Relaxed structures from a DFT study of one Ti atom on free-standing pristine monolayer 1H-MoTe2

They can include metastable forms and reference structures, such as a clean host or a free molecule. Learned potentials proposed many of the starting structures, and made any amorphous part.

A slab (Mo21Te42Ti, net moment 2 μB), relaxed in r2SCAN+rVV10:
64
Lattice="15.928 3.0653 0 -10.6187 12.2614 0 0 0 18" pbc="T T F"
Te 5.327 1.028 6.363
Te -0.009 4.076 6.394
Te 3.544 4.097 6.374
Te 7.088 4.091 6.377
Te 10.629 4.091 6.385
Te 14.162 4.082 6.401
Te 1.76 7.141 6.378
Te 12.391 7.146 6.391
Te -5.318 7.158 6.396
Te -1.782 7.157 6.389
Te 5.316 7.159 6.374
Te 8.852 7.159 6.388
Te -3.542 10.223 6.385
Te 0.004 10.217 6.38
Te 3.54 10.207 6.382
Te 7.084 10.215 6.379
Te -1.768 13.283 6.38
Te 1.771 13.285 6.391
Te 5.306 13.276 6.446
Te 1.778 1.007 6.461
Te -7.106 10.238 6.476
Mo 7.078 2.045 8.176
Mo 10.611 2.043 8.177
Mo -0.04 2.061 8.214
Mo 3.624 2.078 8.177
Mo -1.773 5.116 8.185
Mo 1.764 5.102 8.182
Mo 5.314 5.122 8.168
Mo 8.855 5.11 8.175
Mo 12.396 5.103 8.194
Mo -3.548 8.184 8.191
Mo -0.002 8.174 8.176
Mo 3.532 8.158 8.17
Mo 7.076 8.184 8.183
Mo 10.627 8.174 8.184
Mo -1.763 11.234 8.176
Mo 1.769 11.234 8.184
Mo 5.315 11.176 8.191
Mo 8.83 11.185 8.207
Mo -5.254 11.297 8.194
Mo 3.499 14.32 8.212
Mo -8.906 11.232 8.273
Te 5.343 1.05 10.006
Te 1.805 1.13 9.987
Te -3.54 4.089 9.983
Te -0.012 4.116 9.992
Te 3.56 4.118 9.976
Te 7.084 4.096 9.964
Te 10.611 4.086 9.976
Te 14.141 4.092 10.016
Te -5.299 7.135 9.992
Te 1.764 7.147 9.971
Te 5.307 7.15 9.971
Te 8.85 7.149 9.971
Te -1.772 7.161 9.977
Te -7.015 10.199 9.99
Te -3.515 10.226 9.988
Te 0 10.212 9.976
Te 3.519 10.178 9.977
Te 7.074 10.188 10.013
Te 5.182 13.189 10.034
Te -1.771 13.283 9.97
Te 1.727 13.272 9.987
Ti -8.909 11.269 11.637

A slab (Mo21Te42Ti, net moment 2 μB), relaxed in r2SCAN+rVV10:
64
Lattice="15.928 3.0653 0 -10.6187 12.2614 0 0 0 18" pbc="T T F"
Te -3.547 4.165 6.541
Te 3.517 4.086 6.587
Te 7.076 4.075 6.551
Te 10.61 4.066 6.579
Te 1.751 7.129 6.593
Te -5.321 7.203 6.583
Te -1.771 7.153 6.617
Te 5.308 7.15 6.553
Te 8.871 7.16 6.558
Te -3.54 10.232 6.605
Te 0.019 10.227 6.609
Te 3.536 10.206 6.599
Te 7.101 10.213 6.578
Te -5.302 13.275 6.586
Te -1.756 13.269 6.575
Te 1.745 1.005 6.726
Te -0.024 4.017 6.679
Te -7.12 10.262 6.679
Te 1.834 13.31 6.7
Te 5.346 13.263 6.704
Te 14.118 4.069 6.794
Mo 5.314 5.114 8.35
Mo 8.831 5.108 8.347
Mo 7.094 8.156 8.35
Mo 7.095 2.036 8.369
Mo 3.606 2.071 8.399
Mo -1.802 5.109 8.42
Mo 1.756 5.107 8.412
Mo 12.227 5.296 8.392
Mo 3.539 8.145 8.373
Mo -7.079 8.177 8.412
Mo -3.55 8.191 8.396
Mo 0.005 8.178 8.398
Mo 10.627 8.225 8.369
Mo 5.335 11.136 8.406
Mo -1.764 11.247 8.397
Mo 1.785 11.21 8.425
Mo -5.291 11.256 8.419
Mo -0.053 14.288 8.41
Mo 0.015 2.035 8.545
Mo -8.853 11.237 8.544
Mo 3.642 14.222 8.558
Te 7.076 4.096 10.148
Te 8.855 7.146 10.142
Te 5.376 1.043 10.2
Te -0.016 4.135 10.247
Te 3.58 4.137 10.18
Te 10.528 4.096 10.183
Te -3.6 4.196 10.243
Te 13.887 4.189 10.197
Te 5.329 7.139 10.152
Te -5.308 7.169 10.197
Te -1.774 7.175 10.192
Te 1.773 7.154 10.192
Te 3.533 10.139 10.201
Te 7.123 10.129 10.192
Te -7.02 10.198 10.244
Te -3.519 10.222 10.202
Te -0.003 10.211 10.203
Te -1.791 13.277 10.206
Te 1.724 13.258 10.235
Te 1.967 1.128 10.309
Te 5.369 13.011 10.338
Ti 15.836 3.09 11.459

A slab (Mo21Te42Ti, net moment 2 μB), relaxed in r2SCAN+rVV10:
64
Lattice="15.928 3.0653 0 -10.6187 12.2614 0 0 0 18" pbc="T T F"
Te 1.796 1.007 6.323
Te -3.522 4.075 6.277
Te 0.025 4.071 6.321
Te 3.573 4.076 6.277
Te 7.102 4.072 6.292
Te 10.643 4.073 6.295
Te 14.185 4.072 6.322
Te -5.282 7.134 6.291
Te -1.748 7.136 6.295
Te 1.797 7.137 6.295
Te 5.336 7.134 6.291
Te 8.877 7.139 6.292
Te -7.053 10.2 6.295
Te -3.516 10.206 6.291
Te 0.023 10.198 6.291
Te 3.567 10.205 6.291
Te 7.102 10.203 6.292
Te -5.281 13.272 6.294
Te -1.739 13.268 6.291
Te 1.798 13.264 6.295
Te 5.336 13.259 6.276
Mo 0.026 2.029 8.112
Mo 7.112 2.026 8.087
Mo 3.594 2.067 8.092
Mo -1.791 5.096 8.092
Mo 1.843 5.096 8.091
Mo 5.327 5.089 8.09
Mo 8.869 5.094 8.086
Mo 12.387 5.132 8.091
Mo -7.05 8.153 8.085
Mo -3.516 8.165 8.086
Mo 0.022 8.158 8.092
Mo 3.569 8.164 8.085
Mo 7.105 8.159 8.085
Mo 10.653 8.155 8.09
Mo -8.844 11.181 8.091
Mo -5.282 11.228 8.092
Mo -1.744 11.224 8.087
Mo 1.791 11.219 8.086
Mo 5.335 11.234 8.09
Mo 3.586 14.247 8.092
Mo 0.028 14.287 8.092
Te 1.832 0.985 9.88
Te -3.53 4.08 9.91
Te 0.026 4.116 9.883
Te 3.581 4.081 9.91
Te 7.106 4.072 9.882
Te 10.63 4.073 9.882
Te 14.147 4.05 9.88
Te -5.284 7.138 9.883
Te -1.754 7.147 9.883
Te 1.805 7.148 9.881
Te 5.338 7.139 9.88
Te 8.872 7.138 9.88
Te -7.047 10.189 9.881
Te -3.513 10.205 9.884
Te 0.023 10.201 9.885
Te 3.565 10.202 9.882
Te 7.105 10.199 9.88
Te 5.336 13.25 9.91
Te -5.269 13.271 9.884
Te -1.741 13.265 9.885
Te 1.792 13.253 9.883
Ti 0.026 2.026 11.724

A slab (Mo21Te42Ti, net moment 2 μB), relaxed in r2SCAN+rVV10:
64
Lattice="15.928 3.0653 0 -10.6187 12.2614 0 0 0 18" pbc="T T F"
Te 5.111 13.172 7.029
Te 3.509 4.257 7.077
Te -3.409 10.111 7.076
Te 1.692 1.071 7.235
Te 14.091 4.045 7.197
Te -0.021 4.088 7.206
Te 7.037 4.09 7.206
Te 10.562 4.066 7.211
Te -5.3 7.113 7.217
Te -1.774 7.105 7.192
Te 8.829 7.147 7.205
Te 12.374 7.112 7.202
Te 1.72 7.17 7.193
Te 5.291 7.167 7.207
Te -7.066 10.127 7.232
Te -0.002 10.208 7.206
Te 3.497 10.177 7.198
Te 7.028 10.197 7.193
Te -5.341 13.272 7.246
Te -1.815 13.253 7.194
Te 1.698 13.268 7.2
Mo -0.134 2.059 9
Mo 7.086 2.052 9
Mo 3.469 2.461 9
Mo -1.785 5.089 9
Mo 1.769 5.143 9
Mo 5.257 5.122 9
Mo 8.796 5.109 9
Mo 12.346 5.069 9
Mo 3.491 8.15 9
Mo 10.623 8.136 9
Mo -3.496 8.162 9
Mo -0.04 8.162 9
Mo 7.056 8.181 9
Ti -9.32 10.956 9
Mo -4.98 10.976 9.001
Mo 8.807 11.12 9
Mo -1.793 11.204 9
Mo 1.754 11.228 9
Mo 5.249 11.191 9
Mo -7.184 12.201 9
Mo -0.073 14.269 9
Mo 3.458 14.272 9
Te 1.692 1.071 10.766
Te 14.091 4.045 10.803
Te -0.021 4.088 10.794
Te 7.037 4.09 10.795
Te 10.562 4.066 10.79
Te -5.3 7.113 10.783
Te -1.774 7.105 10.808
Te 8.829 7.147 10.795
Te 12.374 7.112 10.798
Te 1.72 7.169 10.808
Te 5.291 7.167 10.793
Te -7.066 10.127 10.769
Te -0.002 10.208 10.795
Te 3.497 10.177 10.803
Te 7.028 10.197 10.808
Te -5.34 13.272 10.754
Te -1.815 13.253 10.806
Te 1.698 13.268 10.8
Te 3.509 4.257 10.923
Te -3.409 10.111 10.925
Te 5.111 13.172 10.971

A slab (Mo21Te42Ti, net moment 2 μB), relaxed in r2SCAN+rVV10:
64
Lattice="15.928 3.0653 0 -10.6187 12.2614 0 0 0 18" pbc="T T F"
Te 0.021 4.297 7.099
Te 14.15 4.317 7.081
Te 7.229 10.129 7.102
Te -6.989 10.161 7.12
Te -0.148 10.17 7.09
Te 5.457 13.219 7.145
Te 5.25 1.038 7.196
Te 3.518 4.126 7.217
Te 7.075 4.089 7.221
Te 10.653 4.091 7.191
Te -3.524 4.152 7.22
Te 8.874 7.123 7.208
Te -5.274 7.154 7.19
Te -1.79 7.206 7.196
Te 1.78 7.245 7.202
Te 5.315 7.183 7.2
Te -3.582 10.244 7.197
Te -1.836 13.27 7.202
Te 1.647 13.259 7.204
Te 1.661 1.026 7.318
Te 3.539 10.335 7.295
Mo 7.027 2.025 9
Mo 3.517 2.076 9
Mo 10.509 2.075 9
Mo -0.092 2.449 9
Mo 8.885 5.09 9
Mo -1.729 5.196 9
Mo 1.752 5.214 9
Mo 5.307 5.151 9
Mo 12.373 5.176 9
Mo -7.035 8.156 9
Mo -3.554 8.213 9
Mo -0.027 8.232 9
Mo 3.558 8.21 9
Mo 7.107 8.175 9
Mo 10.622 8.207 9
Mo -8.63 11.066 9
Mo 5.679 11.128 9
Mo -5.345 11.245 9
Mo -1.808 11.204 9
Mo 1.389 11.15 9
Mo 3.549 12.606 9
Ti 4.782 15.212 9
Te 1.661 1.026 10.682
Te 3.539 10.335 10.705
Te 5.25 1.038 10.804
Te 3.518 4.126 10.783
Te 7.075 4.09 10.779
Te 10.653 4.091 10.809
Te -3.524 4.152 10.779
Te 8.874 7.123 10.791
Te -5.274 7.154 10.81
Te -1.79 7.206 10.803
Te 1.78 7.245 10.798
Te 5.315 7.183 10.8
Te -3.582 10.244 10.803
Te -1.836 13.27 10.798
Te 1.647 13.259 10.796
Te 0.022 4.297 10.901
Te 14.15 4.317 10.919
Te 7.229 10.129 10.897
Te -6.989 10.161 10.88
Te -0.148 10.17 10.91
Te 5.457 13.218 10.855

A slab (Mo21Te42Ti, net moment 2 μB), relaxed in r2SCAN+rVV10:
64
Lattice="15.928 3.0653 0 -10.6187 12.2614 0 0 0 18" pbc="T T F"
Te 0 4.256 7.074
Te -6.935 10.133 7.074
Te 1.621 13.2 7.075
Te 1.809 1.053 7.238
Te -3.53 4.097 7.2
Te 3.534 4.12 7.207
Te 7.058 4.087 7.205
Te 10.591 4.068 7.208
Te 14.109 4.108 7.238
Te -5.29 7.125 7.2
Te 8.859 7.136 7.205
Te -1.786 7.175 7.2
Te 1.782 7.186 7.2
Te 5.317 7.171 7.205
Te -3.515 10.219 7.2
Te -0.015 10.195 7.199
Te 3.524 10.223 7.2
Te 7.107 10.206 7.208
Te 5.313 13.233 7.237
Te -5.308 13.27 7.199
Te -1.806 13.279 7.2
Mo 7.056 2.034 9
Mo 3.597 2.084 9
Mo -0.006 2.458 9
Ti 15.926 3.065 9.001
Mo -1.752 5.14 9
Mo 5.299 5.134 9
Mo 8.83 5.09 9
Mo 12.323 5.141 9.001
Mo 1.744 5.153 9
Mo -7.031 8.174 9
Mo -3.545 8.184 9
Mo -0.007 8.167 8.999
Mo 3.54 8.198 8.999
Mo 7.103 8.17 9
Mo 10.637 8.161 9
Mo -8.49 11.036 9
Mo -5.295 11.208 9
Mo -1.762 11.239 9
Mo 1.73 11.242 9
Mo 5.312 11.17 9
Mo 3.181 14.093 9
Mo -0.027 14.263 9
Te 1.81 1.053 10.763
Te -3.53 4.098 10.801
Te 3.534 4.12 10.792
Te 7.057 4.086 10.795
Te 10.591 4.068 10.792
Te 14.109 4.108 10.763
Te -5.29 7.125 10.799
Te 8.859 7.136 10.795
Te -1.786 7.176 10.8
Te 1.782 7.186 10.799
Te 5.317 7.171 10.795
Te -3.515 10.219 10.8
Te -0.015 10.194 10.8
Te 3.524 10.223 10.799
Te 7.108 10.205 10.792
Te 5.313 13.233 10.764
Te -5.308 13.269 10.8
Te -1.807 13.279 10.799
Te 0 4.257 10.925
Te -6.935 10.133 10.925
Te 1.621 13.2 10.926

A slab (Mo21Te42Ti, net moment 2 μB), relaxed in r2SCAN+rVV10:
64
Lattice="15.928 3.0653 0 -10.6187 12.2614 0 0 0 18" pbc="T T F"
Te 14.173 4.315 7.029
Te -0.145 10.159 7.076
Te 7.254 10.16 7.077
Te 1.78 1.102 7.197
Te 5.294 1.056 7.202
Te -3.541 4.145 7.198
Te 3.562 4.147 7.211
Te 7.096 4.108 7.206
Te 10.639 4.143 7.193
Te 0.035 4.158 7.2
Te -5.257 7.189 7.193
Te -1.765 7.161 7.206
Te 1.778 7.208 7.195
Te 5.345 7.189 7.206
Te 8.883 7.162 7.207
Te -7.055 10.236 7.206
Te -3.566 10.247 7.193
Te 3.557 10.252 7.245
Te -1.797 13.296 7.217
Te 1.696 13.318 7.233
Te 5.403 13.327 7.234
Mo 0.024 2.132 9
Mo 3.539 2.102 9
Mo 7.056 2.059 9
Mo 10.546 2.141 9
Mo -1.759 5.129 9
Mo 8.878 5.127 9
Mo 1.788 5.191 9
Mo 5.348 5.157 9
Mo 12.389 5.186 9
Mo -7.037 8.159 9
Mo -3.517 8.216 9
Mo -0.008 8.214 9
Mo 3.556 8.166 9
Mo 7.128 8.214 9
Mo 10.634 8.23 9
Mo 1.39 11.086 9
Mo 5.718 11.093 9
Mo -1.789 11.21 9
Mo -8.756 11.349 9
Mo -5.307 11.264 9
Mo 3.552 12.382 9
Ti 3.543 14.855 9
Te 1.779 1.102 10.803
Te 5.294 1.056 10.798
Te -3.541 4.145 10.802
Te 3.562 4.147 10.79
Te 7.096 4.108 10.795
Te 10.639 4.143 10.808
Te 0.035 4.158 10.8
Te -5.257 7.188 10.808
Te -1.765 7.16 10.795
Te 1.778 7.208 10.806
Te 5.345 7.189 10.795
Te 8.883 7.162 10.793
Te -7.055 10.237 10.794
Te -3.566 10.247 10.808
Te 3.557 10.252 10.755
Te -1.797 13.296 10.784
Te 1.696 13.318 10.768
Te 5.403 13.328 10.766
Te -0.145 10.16 10.925
Te 7.254 10.16 10.924
Te 14.173 4.315 10.971

A slab (Mo21Te42Ti, net moment 2 μB), relaxed in r2SCAN+rVV10:
64
Lattice="15.928 3.0653 0 -10.6187 12.2614 0 0 0 18" pbc="T T F"
Te 13.475 4.47 6.436
Te 1.78 1.007 7.709
Te 10.498 4.001 7.663
Te -3.548 4.204 7.659
Te -5.329 7.166 7.749
Te 5.318 13.252 7.716
Te 0.061 4.072 7.788
Te 7.038 4.065 7.754
Te 5.29 7.132 7.795
Te 8.821 7.137 7.782
Te -1.747 7.163 7.816
Te 1.786 7.166 7.794
Te -3.556 10.198 7.764
Te -0.01 10.19 7.781
Te 7.073 10.186 7.785
Te -1.774 13.226 7.81
Te 1.806 13.221 7.783
Te -5.306 13.262 7.768
Te 3.511 4.067 7.902
Te -7.123 10.222 7.859
Te 3.532 10.227 7.905
Ti 14.964 3.603 8.308
Mo 12.354 5.109 9.273
Mo -1.753 5.045 9.534
Mo 8.832 5.049 9.542
Mo 10.633 8.184 9.537
Mo 0.056 14.288 9.534
Mo 3.54 1.909 9.615
Mo 7.053 2.043 9.569
Mo 5.356 5.106 9.608
Mo 1.713 5.196 9.643
Mo 3.548 8.125 9.627
Mo -3.584 8.175 9.569
Mo 0.04 8.186 9.61
Mo 7.051 8.158 9.588
Mo -1.786 11.156 9.591
Mo 1.655 11.23 9.64
Mo 8.838 11.172 9.589
Mo -8.957 11.289 9.61
Mo -5.276 11.252 9.588
Mo 5.403 11.281 9.626
Mo 0.404 2.203 9.731
Mo 3.589 13.852 9.733
Te 14.233 4.03 10.955
Te 10.72 4.105 11.241
Te 12.399 7.026 11.238
Te 3.532 4.059 11.347
Te -1.793 7.111 11.326
Te 8.872 7.113 11.326
Te -7.09 10.204 11.328
Te -1.754 13.273 11.319
Te 7.113 4.061 11.393
Te -5.303 7.107 11.382
Te 5.327 7.128 11.423
Te -3.557 10.183 11.401
Te -0.056 10.175 11.446
Te 3.539 10.229 11.362
Te 7.104 10.164 11.418
Te -5.266 13.262 11.409
Te -0.02 4.185 11.495
Te 1.778 7.192 11.46
Te 1.663 13.228 11.502
Te 1.875 0.976 11.561
Te 5.391 13.198 11.564
